Relaxed structures from a DFT study of SiMe3(OH) adsorbed on α-cristobalite SiO2(101) with 4.9 single silanols per nm²

They can include metastable forms and reference structures, such as a clean host or a free molecule. Learned potentials proposed many of the starting structures, and made any amorphous part.

A slab (C3H26O65Si33), relaxed in r2SCAN+rVV10 with the first 40 atoms held:
127
Lattice="12.8567 0 0 -2.0524 12.6918 0 0 0 29" pbc="T T F"
H 7.08 2.814 5
H 3.353 5.987 5
H -0.375 9.16 5
H 8.755 12.333 5
H 1.73 0.184 5.474
H 10.859 3.357 5.474
H 7.132 6.53 5.474
H 3.405 9.703 5.474
O 5.86 1.102 6.332
O 2.133 4.275 6.332
O 11.262 7.448 6.332
O 7.535 10.621 6.332
Si 6.589 2.542 6.355
Si 2.862 5.715 6.355
Si -0.866 8.888 6.355
Si 8.264 12.061 6.355
Si 2.254 0.294 6.843
O 9.267 0.518 6.773
Si 11.383 3.467 6.843
O 5.539 3.691 6.773
Si 7.656 6.64 6.843
O 1.812 6.864 6.773
Si 3.929 9.813 6.843
O 10.941 10.037 6.773
O 0 2.816 6.898
O 9.129 5.989 6.898
O 5.402 9.162 6.898
O 1.675 12.335 6.898
Si 5.232 0.017 7.345
O 2.383 1.84 7.29
Si 1.505 3.19 7.345
O 11.512 5.013 7.29
Si 10.634 6.363 7.345
O 7.785 8.186 7.29
Si 6.907 9.536 7.345
O 4.058 11.358 7.29
O 7.806 2.577 7.414
O 4.078 5.75 7.414
O 0.351 8.923 7.414
O 9.48 12.096 7.414
Si 9.109 1.721 7.848
Si 1.649 8.064 7.849
O 10.408 2.679 7.862
Si 5.378 4.891 7.852
O 6.678 5.849 7.864
O 2.953 9.017 7.866
Si 10.777 11.238 7.852
O -0.774 12.189 7.864
O 5.269 0.628 8.838
O 1.54 3.833 8.823
O 10.674 7.012 8.819
O 6.889 10.17 8.833
O 8.942 1.149 9.344
O 5.192 4.312 9.35
O 1.439 7.475 9.339
O 10.549 10.671 9.347
O 0.13 2.125 10.227
O 9.185 5.355 10.2
Si 4.613 0.381 10.29
Si 0.883 3.558 10.265
Si 9.992 6.757 10.252
O 5.468 8.533 10.308
Si 6.26 9.954 10.303
O 1.744 11.673 10.26
O 3.601 1.604 10.605
O -0.159 4.744 10.608
O 8.984 7.966 10.591
O 5.262 11.156 10.696
Si 9.429 1.388 10.87
Si 5.676 4.513 10.882
Si 1.916 7.667 10.871
Si 11.062 10.844 10.873
O -0.325 10.204 11.03
O 10.894 0.762 11.125
O 7.153 3.912 11.121
O 3.388 7.042 11.096
O 9.565 2.96 11.222
Si 8.696 4.312 11.346
O 5.785 6.084 11.255
O 2.048 9.226 11.265
O -1.655 12.402 11.283
O 5.75 0.392 11.436
Si 12.445 1.104 11.373
O 2.045 3.591 11.391
O 11.146 6.74 11.387
Si 4.923 7.439 11.366
O 7.451 9.95 11.394
Si 1.203 10.605 11.357
Si 3.366 2.725 11.748
Si -0.393 5.873 11.745
O 8.36 0.661 11.819
O 4.633 3.729 11.838
O 0.877 6.875 11.827
Si 8.756 9.072 11.754
O 10.036 10.058 11.847
Si 5.073 12.311 11.836
O -0.18 1.809 12.827
O 8.915 5.011 12.805
O 1.386 11.25 12.834
O 5.033 8.054 12.884
H 0.723 1.758 13.17
O 3.017 2.007 13.169
H 9.813 4.955 13.16
O -0.729 5.157 13.169
H 5.924 8.254 13.204
O 8.409 8.329 13.159
H 3.437 1.158 13.346
H -0.401 4.259 13.295
H 8.703 7.416 13.26
O 5.029 11.743 13.335
H 2.037 10.757 13.378
H 3.799 9.13 13.645
H 4.352 11.123 13.656
O 3.286 9.781 14.165
H 1.748 7.092 14.638
H 0.55 8.382 14.572
C 1.333 7.938 15.191
Si 2.643 9.191 15.608
H 1.137 11.137 15.808
H 0.86 7.542 16.093
H 4.465 7.585 16.058
C 1.93 10.701 16.419
C 4.018 8.424 16.598
H 2.697 11.464 16.569
H 4.808 9.148 16.809
H 1.5 10.461 17.393
H 3.651 8.041 17.552

A slab (C3H26O65Si33), relaxed in r2SCAN+rVV10 with the first 40 atoms held:
127
Lattice="12.8567 0 0 -2.0524 12.6918 0 0 0 29" pbc="T T F"
H 7.08 2.814 5
H 3.353 5.987 5
H -0.375 9.16 5
H 8.755 12.333 5
H 1.73 0.184 5.474
H 10.859 3.357 5.474
H 7.132 6.53 5.474
H 3.405 9.703 5.474
O 5.86 1.102 6.332
O 2.133 4.275 6.332
O 11.262 7.448 6.332
O 7.535 10.621 6.332
Si 6.589 2.542 6.355
Si 2.862 5.715 6.355
Si -0.866 8.888 6.355
Si 8.264 12.061 6.355
Si 2.254 0.294 6.843
O 9.267 0.518 6.773
Si 11.383 3.467 6.843
O 5.539 3.691 6.773
Si 7.656 6.64 6.843
O 1.812 6.864 6.773
Si 3.929 9.813 6.843
O 10.941 10.037 6.773
O 0 2.816 6.898
O 9.129 5.989 6.898
O 5.402 9.162 6.898
O 1.675 12.335 6.898
Si 5.232 0.017 7.345
O 2.383 1.84 7.29
Si 1.505 3.19 7.345
O 11.512 5.013 7.29
Si 10.634 6.363 7.345
O 7.785 8.186 7.29
Si 6.907 9.536 7.345
O 4.058 11.358 7.29
O 7.806 2.577 7.414
O 4.078 5.75 7.414
O 0.351 8.923 7.414
O 9.48 12.096 7.414
Si 9.103 1.718 7.849
Si 1.654 8.067 7.847
O 10.408 2.671 7.867
Si 5.374 4.891 7.852
O 6.68 5.843 7.864
O 2.953 9.025 7.861
Si 10.78 11.237 7.852
O -0.776 12.195 7.864
O 5.273 0.669 8.818
O 1.489 3.827 8.832
O 10.67 6.976 8.838
O 6.939 10.18 8.823
O 8.898 1.127 9.34
O 5.146 4.323 9.346
O 1.488 7.496 9.344
O 10.594 10.657 9.349
O 5.53 8.48 10.234
O 1.733 11.706 10.199
Si 4.59 0.417 10.25
O 0.06 2.196 10.303
Si 0.855 3.614 10.3
O 9.19 5.338 10.265
Si 10.013 6.734 10.29
Si 6.285 9.911 10.268
O 3.579 1.626 10.586
O 9.006 7.962 10.603
O 5.247 11.101 10.612
O -0.139 4.819 10.693
Si 9.372 1.328 10.872
Si 5.659 4.5 10.873
Si 1.975 7.739 10.87
Si 11.08 10.864 10.881
O 7.128 3.86 11.033
O 10.844 0.704 11.105
O 3.439 7.111 11.127
O -0.3 10.264 11.121
O 2.112 9.311 11.219
O -1.667 12.436 11.245
O 9.504 2.889 11.255
O 5.798 6.058 11.277
Si 1.244 10.663 11.345
O 5.743 0.404 11.386
Si 12.381 1.099 11.363
O 2.044 3.606 11.393
Si 8.655 4.265 11.359
O 11.151 6.743 11.436
Si 4.99 7.453 11.376
O 7.449 9.945 11.392
Si 8.77 9.08 11.749
Si 5.009 12.232 11.746
O 8.329 0.543 11.83
Si 3.351 2.73 11.75
O 4.631 3.715 11.846
Si -0.329 5.972 11.834
O 0.904 7.015 11.819
O 10.037 10.083 11.841
O 8.84 4.9 12.839
O 5.223 8.148 12.834
O 1.463 11.363 12.804
O 12.508 1.714 12.881
H 0.548 1.913 13.185
O 3.001 1.983 13.154
H 6.127 8.098 13.174
O 8.421 8.358 13.168
H 2.363 11.31 13.156
O 4.666 11.521 13.172
H 3.302 1.073 13.256
O -0.37 5.402 13.332
H 8.845 7.512 13.348
H 5.017 10.636 13.317
H 9.489 4.405 13.382
H 11.276 2.799 13.623
H 11.81 4.782 13.652
O 10.754 3.435 14.153
H 8.351 1.545 14.656
H 9.8 0.546 14.754
C 9.213 1.303 15.282
Si 10.234 2.816 15.634
H 8.376 4.445 15.738
H 8.839 0.846 16.201
H 12.338 1.639 16.184
C 9.231 4.195 16.37
H 9.836 5.096 16.495
C 11.728 2.409 16.662
H -0.501 3.291 16.809
H 8.848 3.917 17.354
H 11.441 2.033 17.647

A slab (C3H26O65Si33), relaxed in r2SCAN+rVV10 with the first 40 atoms held:
127
Lattice="12.8567 0 0 -2.0524 12.6918 0 0 0 29" pbc="T T F"
H 7.08 2.814 5
H 3.353 5.987 5
H -0.375 9.16 5
H 8.755 12.333 5
H 1.73 0.184 5.474
H 10.859 3.357 5.474
H 7.132 6.53 5.474
H 3.405 9.703 5.474
O 5.86 1.102 6.332
O 2.133 4.275 6.332
O 11.262 7.448 6.332
O 7.535 10.621 6.332
Si 6.589 2.542 6.355
Si 2.862 5.715 6.355
Si -0.866 8.888 6.355
Si 8.264 12.061 6.355
Si 2.254 0.294 6.843
O 9.267 0.518 6.773
Si 11.383 3.467 6.843
O 5.539 3.691 6.773
Si 7.656 6.64 6.843
O 1.812 6.864 6.773
Si 3.929 9.813 6.843
O 10.941 10.037 6.773
O 0 2.816 6.898
O 9.129 5.989 6.898
O 5.402 9.162 6.898
O 1.675 12.335 6.898
Si 5.232 0.017 7.345
O 2.383 1.84 7.29
Si 1.505 3.19 7.345
O 11.512 5.013 7.29
Si 10.634 6.363 7.345
O 7.785 8.186 7.29
Si 6.907 9.536 7.345
O 4.058 11.358 7.29
O 7.806 2.577 7.414
O 4.078 5.75 7.414
O 0.351 8.923 7.414
O 9.48 12.096 7.414
Si 9.109 1.721 7.848
Si 1.649 8.064 7.849
O 10.408 2.679 7.862
Si 5.378 4.891 7.852
O 6.678 5.849 7.864
O 2.953 9.017 7.866
Si 10.776 11.237 7.852
O -0.774 12.189 7.864
O 5.268 0.628 8.838
O 1.538 3.832 8.823
O 10.674 7.013 8.818
O 6.89 10.173 8.832
O 8.942 1.149 9.345
O 5.192 4.311 9.349
O 1.443 7.473 9.339
O 10.548 10.669 9.346
O 0.13 2.128 10.232
O 9.188 5.356 10.2
Si 4.612 0.385 10.291
Si 0.883 3.561 10.267
Si 9.992 6.759 10.251
O 5.466 8.536 10.303
Si 6.258 9.957 10.301
O 1.739 11.679 10.266
O 3.603 1.611 10.605
O -0.157 4.748 10.611
O 8.982 7.967 10.589
O 5.261 11.159 10.695
Si 9.429 1.388 10.87
Si 5.678 4.515 10.881
Si 1.918 7.669 10.871
Si 11.062 10.843 10.873
O -0.325 10.203 11.03
O 10.894 0.761 11.125
O 7.154 3.913 11.12
O 3.39 7.045 11.101
O 9.565 2.96 11.222
O 5.789 6.086 11.249
Si 8.698 4.312 11.346
O 2.051 9.23 11.258
O -1.656 12.401 11.279
O 5.75 0.396 11.436
Si 12.445 1.104 11.375
O 2.046 3.595 11.393
O 11.146 6.745 11.386
Si 4.927 7.441 11.363
O 7.449 9.951 11.392
Si 1.202 10.606 11.359
Si 3.368 2.73 11.749
Si -0.393 5.88 11.746
O 8.36 0.661 11.82
O 4.634 3.735 11.839
O 0.876 6.882 11.828
Si 8.754 9.073 11.751
O 10.035 10.057 11.846
Si 5.072 12.313 11.835
O -0.18 1.802 12.831
O 8.915 5.012 12.805
O 1.385 11.241 12.84
O 5.049 8.057 12.88
H 0.724 1.751 13.173
O 3.02 2.012 13.17
H 9.814 4.958 13.158
O -0.733 5.169 13.171
H 5.943 8.259 13.19
O 8.404 8.329 13.156
H -0.388 4.28 13.313
H 8.701 7.417 13.258
O 5.027 11.743 13.333
H 3.445 1.167 13.352
H 2.03 10.742 13.385
H 3.813 9.139 13.62
H 4.347 11.125 13.652
O 3.288 9.767 14.156
H 0.788 7.983 14.629
H 2.182 6.908 14.673
C 1.645 7.677 15.234
Si 2.748 9.123 15.619
H 0.983 10.842 15.786
H 1.26 7.212 16.145
H 4.786 7.81 16.097
C 1.823 10.524 16.409
C 4.229 8.596 16.613
H 2.473 11.388 16.565
H 4.909 9.434 16.784
H 1.42 10.232 17.381
H 3.931 8.201 17.587

A slab (C3H26O65Si33), relaxed in r2SCAN+rVV10 with the first 40 atoms held:
127
Lattice="12.8567 0 0 -2.0524 12.6918 0 0 0 29" pbc="T T F"
H 7.08 2.814 5
H 3.353 5.987 5
H -0.375 9.16 5
H 8.755 12.333 5
H 1.73 0.184 5.474
H 10.859 3.357 5.474
H 7.132 6.53 5.474
H 3.405 9.703 5.474
O 5.86 1.102 6.332
O 2.133 4.275 6.332
O 11.262 7.448 6.332
O 7.535 10.621 6.332
Si 6.589 2.542 6.355
Si 2.862 5.715 6.355
Si -0.866 8.888 6.355
Si 8.264 12.061 6.355
Si 2.254 0.294 6.843
O 9.267 0.518 6.773
Si 11.383 3.467 6.843
O 5.539 3.691 6.773
Si 7.656 6.64 6.843
O 1.812 6.864 6.773
Si 3.929 9.813 6.843
O 10.941 10.037 6.773
O 0 2.816 6.898
O 9.129 5.989 6.898
O 5.402 9.162 6.898
O 1.675 12.335 6.898
Si 5.232 0.017 7.345
O 2.383 1.84 7.29
Si 1.505 3.19 7.345
O 11.512 5.013 7.29
Si 10.634 6.363 7.345
O 7.785 8.186 7.29
Si 6.907 9.536 7.345
O 4.058 11.358 7.29
O 7.806 2.577 7.414
O 4.078 5.75 7.414
O 0.351 8.923 7.414
O 9.48 12.096 7.414
Si 9.109 1.721 7.848
Si 1.649 8.064 7.848
O 10.408 2.679 7.862
Si 5.378 4.891 7.852
O 6.678 5.849 7.864
O 2.953 9.017 7.866
Si 10.776 11.237 7.852
O -0.774 12.189 7.864
O 5.268 0.628 8.838
O 1.539 3.832 8.823
O 10.674 7.012 8.819
O 6.89 10.171 8.833
O 8.941 1.149 9.345
O 5.191 4.312 9.35
O 1.44 7.473 9.338
O 10.548 10.67 9.347
O 0.13 2.125 10.229
O 9.188 5.354 10.2
Si 4.613 0.382 10.291
Si 0.883 3.558 10.266
Si 9.993 6.757 10.252
O 5.468 8.534 10.306
Si 6.26 9.955 10.302
O 1.741 11.675 10.263
O 3.602 1.606 10.606
O -0.158 4.744 10.609
O 8.983 7.965 10.59
O 5.262 11.157 10.695
Si 9.429 1.387 10.87
Si 5.678 4.514 10.881
Si 1.917 7.667 10.87
Si 11.062 10.843 10.873
O -0.326 10.203 11.03
O 10.893 0.761 11.124
O 7.154 3.912 11.119
O 3.39 7.043 11.096
O 9.565 2.959 11.223
Si 8.697 4.312 11.346
O 5.787 6.085 11.253
O 2.049 9.226 11.261
O -1.656 12.401 11.282
O 5.751 0.393 11.436
Si 12.445 1.103 11.373
O 2.045 3.592 11.392
O 11.147 6.742 11.387
Si 4.925 7.439 11.365
O 7.45 9.949 11.393
Si 1.202 10.605 11.358
Si 3.367 2.728 11.749
Si -0.393 5.875 11.746
O 8.36 0.66 11.82
O 4.634 3.732 11.839
O 0.878 6.875 11.826
Si 8.755 9.072 11.753
O 10.036 10.057 11.847
Si 5.073 12.311 11.836
O -0.181 1.806 12.828
O 8.914 5.012 12.805
O 1.386 11.241 12.838
O 5.039 8.055 12.882
H 0.723 1.754 13.171
O 3.019 2.011 13.17
H 9.812 4.958 13.16
O -0.729 5.16 13.17
H 5.931 8.255 13.198
O 8.407 8.328 13.158
H -0.398 4.263 13.299
H 8.702 7.415 13.258
O 5.029 11.742 13.334
H 3.446 1.166 13.352
H 2.039 10.748 13.378
H 3.803 9.13 13.637
H 4.351 11.123 13.654
O 3.286 9.773 14.163
H 1.772 7.074 14.604
H 0.561 8.353 14.592
C 1.361 7.902 15.186
Si 2.67 9.154 15.606
H 1.17 11.098 15.857
H 4.506 7.55 15.993
H 0.909 7.479 16.086
C 1.958 10.641 16.46
C 4.068 8.379 16.555
H 2.725 11.396 16.645
H 4.859 9.104 16.759
H 1.519 10.369 17.423
H 3.724 7.98 17.512

A slab (C3H26O65Si33), relaxed in r2SCAN+rVV10 with the first 40 atoms held:
127
Lattice="12.8567 0 0 -2.0524 12.6918 0 0 0 29" pbc="T T F"
H 7.08 2.814 5
H 3.353 5.987 5
H -0.375 9.16 5
H 8.755 12.333 5
H 1.73 0.184 5.474
H 10.859 3.357 5.474
H 7.132 6.53 5.474
H 3.405 9.703 5.474
O 5.86 1.102 6.332
O 2.133 4.275 6.332
O 11.262 7.448 6.332
O 7.535 10.621 6.332
Si 6.589 2.542 6.355
Si 2.862 5.715 6.355
Si -0.866 8.888 6.355
Si 8.264 12.061 6.355
Si 2.254 0.294 6.843
O 9.267 0.518 6.773
Si 11.383 3.467 6.843
O 5.539 3.691 6.773
Si 7.656 6.64 6.843
O 1.812 6.864 6.773
Si 3.929 9.813 6.843
O 10.941 10.037 6.773
O 0 2.816 6.898
O 9.129 5.989 6.898
O 5.402 9.162 6.898
O 1.675 12.335 6.898
Si 5.232 0.017 7.345
O 2.383 1.84 7.29
Si 1.505 3.19 7.345
O 11.512 5.013 7.29
Si 10.634 6.363 7.345
O 7.785 8.186 7.29
Si 6.907 9.536 7.345
O 4.058 11.358 7.29
O 7.806 2.577 7.414
O 4.078 5.75 7.414
O 0.351 8.923 7.414
O 9.48 12.096 7.414
Si 10.773 11.237 7.849
Si 9.106 1.718 7.854
O 10.407 2.675 7.864
Si 5.377 4.891 7.857
O 6.681 5.846 7.864
Si 1.652 8.069 7.857
O 2.957 9.018 7.863
O -0.775 12.186 7.865
O 5.281 0.637 8.833
O 1.523 3.82 8.83
O 10.659 6.996 8.828
O 6.944 10.176 8.82
O 10.508 10.663 9.334
O 8.92 1.15 9.354
O 5.178 4.334 9.362
O 1.467 7.541 9.376
O 0.068 2.143 10.24
O 9.199 5.318 10.229
O 5.486 8.489 10.214
Si 6.261 9.915 10.249
O 1.72 11.667 10.191
Si 4.594 0.371 10.266
Si 0.859 3.557 10.272
Si 9.982 6.736 10.263
O 3.591 1.598 10.577
O -0.153 4.769 10.617
O 8.957 7.936 10.599
O 5.235 11.113 10.573
Si 9.373 1.347 10.898
Si 5.633 4.525 10.907
Si 1.908 7.75 10.922
Si 11.022 10.843 10.856
O -0.365 10.206 10.987
O 7.114 3.937 11.148
O 10.848 0.748 11.156
O 3.387 7.164 11.187
O 9.479 2.911 11.291
O 5.727 6.088 11.311
Si 1.138 10.683 11.348
O -1.699 12.402 11.259
O 5.728 0.348 11.422
Si 12.402 1.102 11.38
O 2.019 3.561 11.399
Si 8.664 4.299 11.379
O 11.137 6.75 11.397
Si 4.948 7.496 11.384
O 1.985 9.3 11.376
O 7.413 9.931 11.386
Si 3.342 2.689 11.747
Si 8.727 9.06 11.744
O 8.313 0.554 11.824
O 4.594 3.714 11.845
Si -0.391 5.898 11.753
O 0.867 6.912 11.839
O 10.001 10.051 11.835
Si 5.022 12.205 11.757
O 1.22 11.514 12.731
O -0.206 1.784 12.841
O 8.893 5.012 12.831
O 5.22 8.235 12.82
O 3.015 1.913 13.139
H 6.135 8.186 13.135
H 5.041 10.463 13.107
H 3.251 0.973 13.166
H 0.704 1.738 13.167
H 9.794 4.957 13.179
O -0.72 5.185 13.182
O 8.365 8.328 13.156
O 4.847 11.409 13.168
H -0.368 4.299 13.322
H 8.703 7.434 13.286
H 1.629 11.065 13.518
H -0.019 8.714 13.644
H 2.696 7.227 13.917
C -0.037 8.836 14.729
O 2.339 10.283 14.726
H 3.285 10.452 14.708
C 2.68 7.404 14.993
H -0.603 9.742 14.957
H -0.585 7.986 15.142
H 3.715 7.486 15.331
Si 1.682 8.909 15.433
H 2.246 6.519 15.467
C 1.654 9.148 17.279
H 1.094 10.045 17.551
H 2.664 9.249 17.683
H 1.185 8.296 17.777
